Relaxed structures: Cd2Hg2ZnSe5

The amount of S in Cd2Hg2ZnSe5 was varied, by putting it in place of one Se atom (next to 2 Cd and 2 Zn) in cells of 20 and 10 atoms. In each cell the atoms and the lattice relaxed.

Cd2Hg2ZnSe5 (I-4m2), relaxed in SG4 (VASP):
{"group": "I-4m2", "cell": {"a": 4.247, "c": 30.262}, "sites": [["Cd", "4e", 0, 0, 0.4061], ["Hg", "4e", 0, 0, 0.1977], ["Se", "2c", 0, 0.5, 0.25], ["Se", "4f", 0, 0.5, 0.0424], ["Se", "4f", 0, 0.5, 0.6453], ["Zn", "2a", 0, 0, 0]]}

Cd2Hg2ZnSe5 (I-4m2), relaxed in r2SCAN+SOC (our DFT code):
{"group": "I-4m2", "cell": {"a": 4.264, "c": 30.449}, "sites": [["Cd", "4e", 0, 0, 0.4057], ["Hg", "4e", 0, 0, 0.1979], ["Se", "2c", 0, 0.5, 0.25], ["Se", "4f", 0, 0.5, 0.0426], ["Se", "4f", 0, 0.5, 0.6457], ["Zn", "2a", 0, 0, 0]]}

Cd2Hg2ZnSe5 (I-4m2), relaxed in HISS (our DFT code):
{"group": "I-4m2", "cell": {"a": 4.25, "c": 30.332}, "sites": [["Cd", "4e", 0, 0, 0.4053], ["Hg", "4e", 0, 0, 0.1981], ["Se", "2c", 0, 0.5, 0.25], ["Se", "4f", 0, 0.5, 0.043], ["Se", "4f", 0, 0.5, 0.6461], ["Zn", "2a", 0, 0, 0]]}

Cd2Hg2ZnSe5 (I-4m2), relaxed in vdW-DF-cx (SIESTA):
{"group": "I-4m2", "cell": {"a": 4.283, "c": 30.525}, "sites": [["Cd", "4e", 0, 0, 0.4061], ["Hg", "4e", 0, 0, 0.1974], ["Se", "2c", 0, 0.5, 0.25], ["Se", "4f", 0, 0.5, 0.0428], ["Se", "4f", 0, 0.5, 0.645], ["Zn", "2a", 0, 0, 0]]}

S substituting for Se (next to 2 Cd and 2 Zn) in Cd2Hg2ZnSe5 (I-4m2), 10% S, relaxed in HSE06 (our DFT code):
20
Lattice="-4.256 4.2654 0 -4.256 -4.2653 0 2.128 2.1327 15.1829" pbc="T T T"
Zn -8.445 -0.001 0.057
Zn -4.323 0.001 0.057
S -6.384 0 1.302
Se -2.128 0 1.307
Cd -6.382 2.08 2.809
Cd -2.13 2.185 2.809
Se -4.256 -2.133 4.382
Se -4.256 2.133 4.387
Hg -4.23 -0.003 5.979
Hg -0.026 0.003 5.979
Se -6.384 0 7.558
Se -2.128 0 7.597
Hg -6.369 2.112 9.17
Hg -2.143 2.153 9.17
Se -4.256 2.133 10.789
Se 0 2.133 10.755
Cd -4.253 -0.021 12.343
Cd -0.003 0.021 12.343
Se -2.128 0 13.928
Se -2.128 4.265 13.924

S substituting for Se (next to 2 Cd and 2 Zn) in Cd2Hg2ZnSe5 (I-4m2), 10% S, relaxed in PBEsol (our DFT code):
20
Lattice="-4.2096 4.2221 0 -4.2094 -4.2219 0 2.1047 2.1109 15.0775" pbc="T T T"
Zn -8.35 -0.001 0.059
Zn -4.279 0.002 0.059
S -6.314 0 1.279
Se -2.105 0 1.284
Cd -6.312 2.056 2.771
Cd -2.108 2.166 2.771
Se -4.209 -2.111 4.333
Se -4.21 2.111 4.341
Hg -4.177 -0.005 5.927
Hg -0.032 0.005 5.927
Se -6.314 0 7.5
Se -2.105 0 7.552
Hg -6.295 2.085 9.115
Hg -2.124 2.138 9.115
Se -4.21 2.111 10.736
Se 0 2.111 10.694
Cd -4.206 -0.024 12.273
Cd -0.004 0.024 12.273
Se -2.105 0 13.848
Se -2.105 4.222 13.842

S substituting for Se (next to 2 Cd and 2 Zn) in Cd2Hg2ZnSe5 (I-4m2), 10% S, relaxed in r2SCAN (our DFT code):
20
Lattice="-4.2403 4.2518 0 -4.2405 -4.252 0 2.1202 2.126 15.2107" pbc="T T T"
Zn -8.415 -0.002 0.058
Zn -4.307 0.002 0.058
S -6.361 0 1.281
Se -2.12 0 1.295
Cd -6.358 2.069 2.793
Cd -2.123 2.183 2.793
Se -4.24 -2.126 4.367
Se -4.24 2.126 4.375
Hg -4.194 -0.005 5.979
Hg -0.046 0.005 5.979
Se -6.361 0 7.556
Se -2.12 0 7.628
Hg -6.34 2.085 9.196
Hg -2.14 2.166 9.196
Se -4.24 2.126 10.835
Se 0 2.126 10.793
Cd -4.235 -0.024 12.385
Cd -0.006 0.024 12.385
Se -2.12 0 13.976
Se -2.12 4.252 13.968

S substituting for Se (next to 2 Cd and 2 Zn) in Cd2Hg2ZnSe5 (I-4m2), 10% S, relaxed in SG4 (VASP):
20
Lattice="-4.2163 4.23 0 -4.2155 -4.2292 0 2.1078 2.1146 15.092" pbc="T T T"
Zn -8.36 -0.001 0.06
Zn -4.288 0.002 0.06
S -6.324 0.001 1.276
Se -2.108 0 1.278
Cd -6.321 2.061 2.768
Cd -2.111 2.169 2.768
Se -4.216 -2.114 4.336
Se -4.216 2.115 4.343
Hg -4.182 -0.004 5.931
Hg -0.034 0.005 5.931
Se -6.324 0.001 7.506
Se -2.108 0 7.56
Hg -6.303 2.087 9.124
Hg -2.129 2.143 9.124
Se -4.216 2.115 10.75
Se 0 2.115 10.704
Cd -4.212 -0.026 12.289
Cd -0.003 0.026 12.289
Se -2.108 0 13.868
Se -2.108 4.23 13.863

S substituting for Se (next to 2 Cd and 2 Zn) in Cd2Hg2ZnSe5 (I-4m2), 10% S, relaxed in r2SCAN+SOC (our DFT code):
20
Lattice="-4.2361 4.2476 0 -4.2361 -4.2476 0 2.1181 2.1238 15.1744" pbc="T T T"
Zn -8.406 -0.002 0.058
Zn -4.303 0.002 0.058
S -6.354 0 1.285
Se -2.118 0 1.297
Cd -6.351 2.067 2.798
Cd -2.121 2.18 2.798
Se -4.236 -2.124 4.374
Se -4.236 2.124 4.381
Hg -4.198 -0.005 5.973
Hg -0.039 0.005 5.973
Se -6.354 0 7.544
Se -2.118 0 7.604
Hg -6.335 2.091 9.166
Hg -2.137 2.157 9.166
Se -4.236 2.124 10.792
Se 0 2.124 10.751
Cd -4.232 -0.023 12.344
Cd -0.005 0.023 12.344
Se -2.118 0 13.936
Se -2.118 4.248 13.929

S substituting for Se (next to 2 Cd and 2 Zn) in Cd2Hg2ZnSe5 (I-4m2), 10% S, relaxed in HISS (our DFT code):
20
Lattice="-4.2256 4.2352 0 -4.2256 -4.2353 0 2.1128 2.1176 15.0997" pbc="T T T"
Zn -8.385 -0.001 0.057
Zn -4.292 0.001 0.057
S -6.338 0 1.295
Se -2.113 0 1.301
Cd -6.337 2.065 2.795
Cd -2.114 2.17 2.795
Se -4.226 -2.118 4.364
Se -4.226 2.118 4.368
Hg -4.2 -0.003 5.948
Hg -0.025 0.003 5.948
Se -6.338 0 7.518
Se -2.113 0 7.555
Hg -6.324 2.098 9.118
Hg -2.127 2.137 9.118
Se -4.226 2.118 10.723
Se 0 2.118 10.692
Cd -4.223 -0.02 12.273
Cd -0.003 0.02 12.273
Se -2.113 4.235 13.847
Se -2.113 0 13.851

S substituting for Se (next to 2 Cd and 2 Zn) in Cd2Hg2ZnSe5 (I-4m2), 10% S, relaxed in vdW-DF-cx (SIESTA):
20
Lattice="-4.2423 4.2598 0 -4.2416 -4.259 0 2.1208 2.1295 15.2345" pbc="T T T"
Zn -8.42 -0.016 0.064
Zn -4.305 0.017 0.064
S -6.363 0.001 1.286
Se -2.121 0 1.324
Cd -6.36 2.051 2.796
Cd -2.124 2.21 2.796
Se -4.242 -2.129 4.371
Se -4.242 2.13 4.382
Hg -4.075 -0.008 5.979
Hg -0.166 0.008 5.979
Se -6.363 0.001 7.456
Se -2.121 0 7.752
Hg -6.324 1.971 9.214
Hg -2.16 2.289 9.214
Se 0 2.13 10.791
Se -4.242 2.13 10.871
Cd -4.212 -0.04 12.402
Cd -0.03 0.04 12.402
Se -2.121 0 14.01
Se -2.121 4.26 13.959

S substituting for Se (next to 2 Cd and 2 Zn) in Cd2Hg2ZnSe5 (I-4m2), 20% S, relaxed in HSE06 (our DFT code):
10
Lattice="0 -4.2525 0 -4.2325 0 0 2.1163 -2.1263 -15.1103" pbc="T T T"
Zn -2.116 -2.126 -14.997
S 0 -2.126 -13.812
Cd 0 -4.253 -12.379
Se -2.116 -4.253 -10.791
Hg -2.116 -2.126 -9.194
Se 0 -2.126 -7.582
Hg 0 -4.253 -5.985
Se -2.116 -4.253 -4.37
Cd -2.116 -2.126 -2.794
Se 0 -2.126 -1.201

S substituting for Se (next to 2 Cd and 2 Zn) in Cd2Hg2ZnSe5 (I-4m2), 20% S, relaxed in PBEsol (our DFT code):
10
Lattice="0 -4.2112 0 -4.1861 0 0 2.093 -2.1056 -14.997" pbc="T T T"
Zn -2.093 -2.106 -14.88
S 0 -2.106 -13.723
Cd 0 -4.211 -12.307
Se -2.093 -4.211 -10.729
Hg -2.093 -2.106 -9.137
Se 0 -2.106 -7.525
Hg 0 -4.211 -5.932
Se -2.093 -4.211 -4.318
Cd -2.093 -2.106 -2.757
Se 0 -2.106 -1.175

S substituting for Se (next to 2 Cd and 2 Zn) in Cd2Hg2ZnSe5 (I-4m2), 20% S, relaxed in r2SCAN (our DFT code):
10
Lattice="0 -4.2406 0 -4.2161 0 0 2.1081 -2.1203 -15.1374" pbc="T T T"
Zn -2.108 -2.12 -15.022
S 0 -2.12 -13.857
Cd 0 -4.241 -12.423
Se -2.108 -4.241 -10.834
Hg -2.108 -2.12 -9.222
Se 0 -2.12 -7.595
Hg 0 -4.241 -5.987
Se -2.108 -4.241 -4.355
Cd -2.108 -2.12 -2.779
Se 0 -2.12 -1.181

S substituting for Se (next to 2 Cd and 2 Zn) in Cd2Hg2ZnSe5 (I-4m2), 20% S, relaxed in SG4 (VASP):
10
Lattice="0 -4.2197 0 -4.1922 0 0 2.0961 -2.1099 -15.0062" pbc="T T T"
Zn -2.096 -2.11 -14.887
S 0 -2.11 -13.738
Cd 0 -4.22 -12.321
Se -2.096 -4.22 -10.738
Hg -2.096 -2.11 -9.145
Se 0 -2.11 -7.53
Hg 0 -4.22 -5.936
Se -2.096 -4.22 -4.319
Cd -2.096 -2.11 -2.754
Se 0 -2.11 -1.167

S substituting for Se (next to 2 Cd and 2 Zn) in Cd2Hg2ZnSe5 (I-4m2), 20% S, relaxed in r2SCAN+SOC (our DFT code):
10
Lattice="0 -4.2364 0 -4.2119 0 0 2.106 -2.1182 -15.0999" pbc="T T T"
Zn -2.106 -2.118 -14.985
S 0 -2.118 -13.816
Cd 0 -4.236 -12.382
Se -2.106 -4.236 -10.79
Hg -2.106 -2.118 -9.192
Se 0 -2.118 -7.577
Hg 0 -4.236 -5.98
Se -2.106 -4.236 -4.361
Cd -2.106 -2.118 -2.783
Se 0 -2.118 -1.184

S substituting for Se (next to 2 Cd and 2 Zn) in Cd2Hg2ZnSe5 (I-4m2), 20% S, relaxed in HISS (our DFT code):
10
Lattice="0 -4.2212 0 -4.2006 0 0 2.1003 -2.1106 -15.0364" pbc="T T T"
Zn -2.1 -2.111 -14.924
S 0 -2.111 -13.744
Cd 0 -4.221 -12.316
Se -2.1 -4.221 -10.733
Hg -2.1 -2.111 -9.147
Se 0 -2.111 -7.545
Hg 0 -4.221 -5.958
Se -2.1 -4.221 -4.354
Cd -2.1 -2.111 -2.783
Se 0 -2.111 -1.196

S substituting for Se (next to 2 Cd and 2 Zn) in Cd2Hg2ZnSe5 (I-4m2), 20% S, relaxed in vdW-DF-cx (SIESTA):
10
Lattice="0 -4.2517 0 -4.2237 0 0 2.1118 -2.1258 -15.1642" pbc="T T T"
Zn -2.112 -2.126 -15.041
S 0 -2.126 -13.87
Cd 0 -4.252 -12.452
Se -2.112 -4.252 -10.862
Hg -2.112 -2.126 -9.251
Se 0 -2.126 -7.61
Hg 0 -4.252 -5.989
Se -2.112 -4.252 -4.355
Cd -2.112 -2.126 -2.782
Se 0 -2.126 -1.192
